Relaxed structures: Pmmn Cu3Sn(001) on I-42d CuAlSe2(101)

3 cells of Cu3Sn(001) on 2 of CuAlSe2(101), with [010] along [010]; the film is strained by +2.1% and −3.9% in the plane and +1.3% along its normal. The learned potential PET-MAD placed the film on the substrate, for up to three pairs of terminations. DFT then relaxed up to 6 Å on each side of the interface, with the rest of the substrate held and the rest of the film rigid, and the same atoms of each slab alone.

The interface (20 Al, 74 Cu, 40 Se and 18 Sn atoms), relaxed in r2SCAN+rVV10:
152
Lattice="5.5753 0 0 0 12.3435 0 0 0 51.2" pbc="T T F"
Se 4.197 5.327 6.505
Se 1.409 11.499 6.505
Se 1.351 2.928 7.465
Se 4.138 9.099 7.465
Al 2.342 0.839 7.752
Al 5.13 7.01 7.752
Al 2.795 4.652 8.252
Al 0.007 10.823 8.252
Se 4.282 0.416 9.007
Se 1.495 6.588 9.007
Cu 0.175 2.303 9.447
Cu 2.963 8.474 9.447
Se 4.17 4.068 10.161
Se 1.383 10.24 10.161
Cu 5.533 5.962 10.736
Cu 2.746 12.133 10.736
Se 1.403 1.677 11.433
Se 4.191 7.849 11.433
Al 2.788 3.53 12.029
Al 0 9.701 12.029
Se 1.405 5.387 12.651
Se 4.193 11.559 12.651
Al 0 1.073 13.272
Al 2.788 7.245 13.272
Se 4.181 2.926 13.884
Se 1.394 9.098 13.884
Cu 0 4.789 14.516
Cu 2.788 10.961 14.516
Se 1.382 0.475 15.138
Se 4.17 6.646 15.138
Cu 2.788 2.333 15.759
Cu 0 8.504 15.759
Se 1.394 4.195 16.391
Se 4.181 10.367 16.391
Al 2.788 6.048 17.003
Al 0 12.22 17.003
Se 4.193 1.734 17.625
Se 1.405 7.906 17.625
Al 0 3.592 18.247
Al 2.788 9.763 18.247
Se 4.181 5.444 18.858
Se 1.394 11.616 18.858
Cu 2.788 1.135 19.49
Cu 0 7.307 19.49
Se 1.382 2.993 20.112
Se 4.17 9.165 20.112
Cu 2.788 4.851 20.734
Cu 0 11.023 20.734
Se 4.181 0.542 21.366
Se 1.394 6.714 21.366
Al 0 2.394 21.977
Al 2.788 8.566 21.977
Se 4.193 4.252 22.599
Se 1.405 10.424 22.599
Al 0 6.11 23.221
Al 2.788 12.282 23.221
Se 1.394 1.791 23.832
Se 4.181 7.962 23.832
Cu 2.788 3.654 24.464
Cu 0 9.825 24.464
Se 1.382 5.511 25.086
Se 4.17 11.683 25.086
Cu 2.826 7.333 25.736
Cu 0.104 1.113 25.776
Se 4.251 3.015 26.224
Se 1.405 9.199 26.3
Al 0.005 4.875 26.943
Al 2.816 11.042 26.932
Se 4.165 6.687 27.634
Se 1.43 0.47 27.695
Al 2.858 2.362 28.05
Al 5.543 8.579 28.131
Se 1.545 4.276 28.713
Se 4.277 10.525 28.761
Se 4.557 1.71 29.576
Cu 2.795 6.158 29.658
Se 1.341 8.017 29.954
Cu 0.498 11.916 30.167
Cu 2.381 10.276 30.255
Cu 0.59 3.213 30.622
Sn 3.996 5.106 31.654
Sn 3.794 1.008 31.946
Cu 1.049 9.224 32.035
Cu 1.08 1.086 32.078
Cu 1.14 5.121 32.104
Sn 3.939 9.238 32.058
Cu 2.325 11.311 32.552
Cu 5.389 11.35 32.592
Cu 2.383 3.103 32.669
Cu 2.515 7.141 32.724
Cu 5.365 7.158 32.744
Cu 5.301 3.077 32.822
Cu 2.638 5.121 34.138
Cu 5.26 1.02 34.238
Cu 5.206 5.149 34.184
Cu 2.438 9.246 34.235
Cu 2.472 1.037 34.276
Cu 5.368 9.26 34.273
Cu 3.876 11.283 34.714
Cu 3.869 3.067 34.858
Cu 3.912 7.224 34.864
Sn 1.138 7.13 35.132
Sn 1.103 11.341 35.122
Sn 1.106 3.135 35.153
Sn 3.905 1.006 36.624
Sn 3.897 5.146 36.632
Sn 3.901 9.261 36.635
Cu 1.114 9.258 36.847
Cu 1.115 1.03 36.92
Cu 1.111 5.145 36.954
Cu 2.477 3.086 37.566
Cu 5.328 3.084 37.565
Cu 2.477 7.2 37.566
Cu 5.328 7.199 37.565
Cu 2.477 11.315 37.566
Cu 5.328 11.313 37.565
Cu 2.542 1.026 39.061
Cu 5.265 1.028 39.06
Cu 2.542 5.141 39.061
Cu 5.265 5.143 39.06
Cu 2.542 9.255 39.061
Cu 5.265 9.257 39.06
Cu 3.903 3.084 39.745
Cu 3.903 7.199 39.745
Cu 3.903 11.313 39.745
Sn 1.115 3.085 39.956
Sn 1.115 7.199 39.956
Sn 1.115 11.314 39.956
Sn 3.902 1.026 41.464
Sn 3.902 5.141 41.464
Sn 3.902 9.255 41.464
Cu 1.113 1.026 41.735
Cu 1.113 5.141 41.735
Cu 1.113 9.255 41.735
Cu 2.438 3.084 42.354
Cu 5.364 3.083 42.352
Cu 2.438 7.198 42.354
Cu 5.364 7.197 42.352
Cu 2.438 11.313 42.354
Cu 5.364 11.312 42.352
Cu 2.544 1.026 43.869
Cu 5.259 1.026 43.867
Cu 2.544 5.141 43.869
Cu 5.259 5.14 43.867
Cu 2.544 9.255 43.869
Cu 5.259 9.255 43.867
Cu 3.903 3.082 44.383
Cu 3.903 7.196 44.383
Cu 3.903 11.311 44.383
Sn 1.113 3.086 44.825
Sn 1.113 7.201 44.825
Sn 1.113 11.315 44.825

The strained slab of Pmmn Cu3Sn(001) alone (54 Cu and 18 Sn atoms), relaxed in r2SCAN+rVV10:
72
Lattice="5.5753 0 0 0 12.3435 0 0 0 26.88" pbc="T T F"
Sn 3.932 0.99 6.813
Sn 3.932 5.104 6.813
Sn 3.932 9.219 6.813
Cu 1.145 0.99 7.317
Cu 1.145 5.105 7.317
Cu 1.145 9.219 7.317
Cu 2.532 3.047 7.844
Cu 5.333 3.047 7.843
Cu 2.532 7.162 7.844
Cu 5.333 7.162 7.843
Cu 2.532 11.276 7.844
Cu 5.333 11.276 7.843
Cu 2.621 0.99 9.316
Cu 5.245 0.99 9.315
Cu 2.621 5.105 9.316
Cu 5.245 5.105 9.315
Cu 2.621 9.219 9.316
Cu 5.245 9.219 9.315
Cu 3.933 3.048 9.988
Cu 3.933 7.162 9.988
Cu 3.933 11.277 9.988
Sn 1.145 3.048 10.234
Sn 1.145 7.162 10.234
Sn 1.145 11.277 10.234
Sn 3.933 0.991 11.765
Sn 3.933 5.105 11.765
Sn 3.933 9.22 11.765
Cu 1.146 0.991 12.016
Cu 1.146 5.105 12.016
Cu 1.146 9.22 12.016
Cu 2.507 3.049 12.679
Cu 5.359 3.047 12.679
Cu 2.507 7.163 12.679
Cu 5.359 7.162 12.679
Cu 2.507 11.278 12.679
Cu 5.359 11.276 12.679
Cu 2.573 0.989 14.175
Cu 5.296 0.991 14.174
Cu 2.573 5.104 14.175
Cu 5.296 5.106 14.174
Cu 2.573 9.218 14.175
Cu 5.296 9.22 14.174
Cu 3.934 3.047 14.858
Cu 3.934 7.162 14.858
Cu 3.934 11.276 14.858
Sn 1.146 3.048 15.07
Sn 1.146 7.163 15.07
Sn 1.146 11.277 15.07
Sn 3.933 0.989 16.578
Sn 3.933 5.104 16.578
Sn 3.933 9.218 16.578
Cu 1.144 0.99 16.848
Cu 1.144 5.104 16.848
Cu 1.144 9.219 16.848
Cu 2.469 3.047 17.468
Cu 5.395 3.046 17.465
Cu 2.469 7.162 17.468
Cu 5.395 7.161 17.465
Cu 2.469 11.276 17.468
Cu 5.395 11.275 17.465
Cu 2.575 0.99 18.982
Cu 5.29 0.989 18.98
Cu 2.575 5.104 18.982
Cu 5.29 5.103 18.98
Cu 2.575 9.219 18.982
Cu 5.29 9.218 18.98
Cu 3.934 3.045 19.497
Cu 3.934 7.16 19.497
Cu 3.934 11.274 19.497
Sn 1.143 3.049 19.938
Sn 1.143 7.164 19.938
Sn 1.143 11.278 19.938

The interface (20 Al, 74 Cu, 40 Se and 18 Sn atoms), relaxed in r2SCAN+rVV10:
152
Lattice="5.5753 0 0 0 12.3435 0 0 0 51.84" pbc="T T F"
Se 3.804 1.655 6.698
Se 1.016 7.827 6.698
Cu 5.459 0.36 7.483
Cu 2.671 6.532 7.483
Cu 5.234 2.908 8.036
Cu 2.446 9.079 8.036
Se 4.31 5.214 8.324
Se 1.522 11.385 8.324
Al 2.887 1.017 8.776
Al 0.099 7.189 8.776
Se 1.459 2.843 9.537
Se 4.247 9.015 9.537
Al 2.794 4.758 10.13
Al 0.006 10.93 10.13
Se 4.179 0.419 10.748
Se 1.391 6.59 10.748
Cu 0 2.277 11.365
Cu 2.787 8.448 11.365
Se 4.17 4.128 11.995
Se 1.382 10.3 11.995
Cu 0 5.986 12.616
Cu 2.788 12.158 12.616
Se 1.394 1.677 13.248
Se 4.181 7.849 13.248
Al 2.788 3.53 13.86
Al 0 9.701 13.86
Se 1.405 5.387 14.482
Se 4.193 11.559 14.482
Al 0 1.073 15.104
Al 2.788 7.245 15.104
Se 4.181 2.926 15.715
Se 1.394 9.098 15.715
Cu 0 4.789 16.347
Cu 2.788 10.961 16.347
Se 1.382 0.475 16.969
Se 4.17 6.646 16.969
Cu 2.788 2.333 17.591
Cu 0 8.504 17.591
Se 1.394 4.195 18.223
Se 4.181 10.367 18.223
Al 2.788 6.048 18.834
Al 0 12.22 18.834
Se 4.193 1.734 19.456
Se 1.405 7.906 19.456
Al 0 3.592 20.078
Al 2.788 9.763 20.078
Se 4.181 5.444 20.689
Se 1.394 11.616 20.689
Cu 2.788 1.135 21.321
Cu 0 7.307 21.321
Se 1.382 2.993 21.943
Se 4.17 9.165 21.943
Cu 2.788 4.851 22.565
Cu 0 11.023 22.565
Se 4.181 0.542 23.197
Se 1.394 6.714 23.197
Al 0 2.394 23.808
Al 2.788 8.566 23.808
Se 4.193 4.252 24.43
Se 1.405 10.424 24.43
Al 0 6.11 25.052
Al 2.788 12.282 25.052
Se 1.401 1.791 25.686
Se 4.165 7.951 25.656
Cu 5.47 9.871 26.219
Cu 2.896 3.586 26.387
Se 1.413 5.474 26.826
Se 4.141 11.722 26.962
Cu 2.787 7.33 27.539
Cu 0.044 1.215 27.588
Se 1.364 9.241 28.002
Se 4.172 2.95 28.359
Al 5.493 4.914 28.604
Al 2.646 11.104 28.761
Se 4.165 6.72 29.394
Se 1.458 0.711 29.491
Al 5.496 8.635 29.787
Se 1.733 4.513 30.118
Al 3.039 2.454 30.618
Se 3.945 10.329 30.596
Sn 0.696 0.393 32.179
Sn 0.821 8.463 32.247
Sn 0.586 4.569 32.43
Cu 3.44 0.371 32.488
Cu 3.484 8.656 32.537
Cu 3.46 4.491 32.577
Cu 4.734 2.403 32.833
Cu 2.099 2.433 33.073
Cu 4.928 10.681 33.123
Cu 4.764 6.586 33.227
Cu 1.98 10.687 33.2
Cu 2.19 6.536 33.273
Cu 2.024 0.384 34.64
Cu 4.868 0.384 34.602
Cu 4.961 8.637 34.581
Cu 2.04 4.484 34.669
Cu 2.027 8.629 34.651
Cu 4.803 4.501 34.754
Cu 0.614 2.43 35.17
Cu 0.67 6.559 35.376
Cu 0.653 10.696 35.387
Sn 3.441 2.41 35.501
Sn 3.463 10.661 35.504
Sn 3.465 6.603 35.617
Sn 0.656 0.406 37.07
Sn 0.672 4.476 37.072
Sn 0.654 8.625 37.077
Cu 3.444 0.384 37.313
Cu 3.448 4.479 37.31
Cu 3.439 8.639 37.358
Cu 2.084 2.443 37.986
Cu 4.808 2.444 37.986
Cu 2.084 6.557 37.986
Cu 4.808 6.558 37.986
Cu 2.084 10.672 37.986
Cu 4.808 10.673 37.986
Cu 2.021 0.387 39.481
Cu 4.874 0.385 39.481
Cu 2.021 4.501 39.481
Cu 4.874 4.499 39.481
Cu 2.021 8.616 39.481
Cu 4.874 8.614 39.481
Cu 0.659 2.443 40.165
Cu 0.659 6.557 40.165
Cu 0.659 10.672 40.165
Sn 3.446 2.443 40.376
Sn 3.446 6.558 40.376
Sn 3.446 10.672 40.376
Sn 0.658 0.385 41.885
Sn 0.658 4.499 41.885
Sn 0.658 8.614 41.885
Cu 3.445 0.385 42.155
Cu 3.445 4.499 42.155
Cu 3.445 8.614 42.155
Cu 2.12 2.442 42.772
Cu 4.77 2.442 42.775
Cu 2.12 6.556 42.772
Cu 4.77 6.557 42.775
Cu 2.12 10.671 42.772
Cu 4.77 10.671 42.775
Cu 2.016 0.384 44.287
Cu 4.876 0.385 44.289
Cu 2.016 4.499 44.287
Cu 4.876 4.499 44.289
Cu 2.016 8.613 44.287
Cu 4.876 8.614 44.289
Cu 0.659 2.44 44.804
Cu 0.659 6.555 44.804
Cu 0.659 10.669 44.804
Sn 3.444 2.445 45.245
Sn 3.444 6.559 45.245
Sn 3.444 10.674 45.245
